Relaxed structures: monolayer PdS2 on Mg(0001)

The learned potential PET-MAD placed the sheet on the contact. DFT then relaxed the sheet and the contact's outer planes.

The sheet on a slab of the contact (Mg40Pd6S12), relaxed in r2SCAN+rVV10:
58
Lattice="0 5.5261 0 -16.221 0 0 0 0 25.4583" pbc="T T F"
Mg -14.599 0.921 7.027
Mg -11.355 0.921 7.027
Mg -8.111 0.921 7.027
Mg -4.866 0.921 7.027
Mg -1.622 0.921 7.027
Mg -12.977 3.684 7.027
Mg -9.733 3.684 7.027
Mg -6.488 3.684 7.027
Mg -3.244 3.684 7.027
Mg 0 3.684 7.027
Mg -12.977 0 9.615
Mg -9.733 0 9.615
Mg -6.488 0 9.615
Mg -3.244 0 9.615
Mg 0 0 9.615
Mg -14.599 2.763 9.615
Mg -11.355 2.763 9.615
Mg -8.111 2.763 9.615
Mg -4.866 2.763 9.615
Mg -1.622 2.763 9.615
Mg -14.599 0.921 12.191
Mg -11.355 0.921 12.191
Mg -8.111 0.921 12.191
Mg -4.866 0.921 12.191
Mg -1.622 0.921 12.191
Mg -12.977 3.684 12.191
Mg -9.733 3.684 12.191
Mg -6.488 3.684 12.191
Mg -3.244 3.684 12.191
Mg 0 3.684 12.191
Mg -14.606 2.712 14.472
Mg -13.105 5.498 14.542
Mg -8.034 2.936 14.586
Mg -6.451 0.205 14.705
Mg -3.279 0.425 14.676
Mg -0.07 5.314 14.8
Mg -4.859 3.034 14.852
Mg -11.147 1.977 15.511
Mg -10.175 4.773 15.551
Mg -1.01 2.445 15.686
S -8.503 0.979 15.953
S -12.908 3.57 16.027
S -2.756 3.992 15.973
S -14.313 0.718 16.778
S -7.286 3.806 17.004
Pd -1.522 0.264 17.177
S -3.697 1.166 17.216
Pd -14.907 2.88 17.18
Pd -9.405 2.831 17.305
Pd -12.129 5.5 17.262
Pd -6.796 0.449 17.582
Pd -4.284 3.309 17.703
S -15.617 4.948 17.858
S -11.326 1.91 18.235
S -0.712 2.269 18.169
S -10.176 4.798 18.239
S -6.394 2.596 18.444
S -4.716 5.437 18.541

The sheet on a slab of the contact (Mg50Pd6S12), relaxed in r2SCAN+rVV10:
68
Lattice="0 5.5261 0 -16.221 0 0 0 0 28.0209" pbc="T T F"
Mg -12.977 0 6.999
Mg -9.733 0 6.999
Mg -6.488 0 6.999
Mg -3.244 0 6.999
Mg 0 0 6.999
Mg -14.599 2.763 6.999
Mg -11.355 2.763 6.999
Mg -8.111 2.763 6.999
Mg -4.866 2.763 6.999
Mg -1.622 2.763 6.999
Mg -14.599 0.921 9.594
Mg -11.355 0.921 9.594
Mg -8.111 0.921 9.594
Mg -4.866 0.921 9.594
Mg -1.622 0.921 9.594
Mg -12.977 3.684 9.594
Mg -9.733 3.684 9.594
Mg -6.488 3.684 9.594
Mg -3.244 3.684 9.594
Mg 0 3.684 9.594
Mg -12.977 0 12.177
Mg -9.733 0 12.177
Mg -6.488 0 12.177
Mg -3.244 0 12.177
Mg 0 0 12.177
Mg -14.599 2.763 12.177
Mg -11.355 2.763 12.177
Mg -8.111 2.763 12.177
Mg -4.866 2.763 12.177
Mg -1.622 2.763 12.177
Mg -14.599 0.921 14.748
Mg -11.355 0.921 14.748
Mg -8.111 0.921 14.748
Mg -4.866 0.921 14.748
Mg -1.622 0.921 14.748
Mg -12.977 3.684 14.748
Mg -9.733 3.684 14.748
Mg -6.488 3.684 14.748
Mg -3.244 3.684 14.748
Mg 0 3.684 14.748
Mg -14.641 2.712 17.051
Mg -13.121 5.487 17.107
Mg -3.289 0.427 17.238
Mg -8.024 2.938 17.157
Mg -6.462 0.207 17.281
Mg -4.847 3.049 17.409
Mg -0.123 5.307 17.376
Mg -11.148 1.94 18.109
Mg -10.196 4.737 18.164
Mg -0.977 2.428 18.411
S -8.548 0.985 18.514
S -12.913 3.547 18.584
S -2.689 4.022 18.557
S -14.341 0.688 19.345
S -7.34 3.817 19.592
S -3.662 1.173 19.776
Pd -14.886 2.856 19.807
Pd -12.16 5.48 19.833
Pd -1.492 0.247 19.854
Pd -9.442 2.813 19.924
Pd -6.814 0.466 20.134
Pd -4.285 3.32 20.22
S -15.586 4.924 20.5
S -11.371 1.885 20.83
S -10.216 4.787 20.842
S -0.668 2.244 20.867
S -6.385 2.608 20.985
S -4.727 5.442 21.057
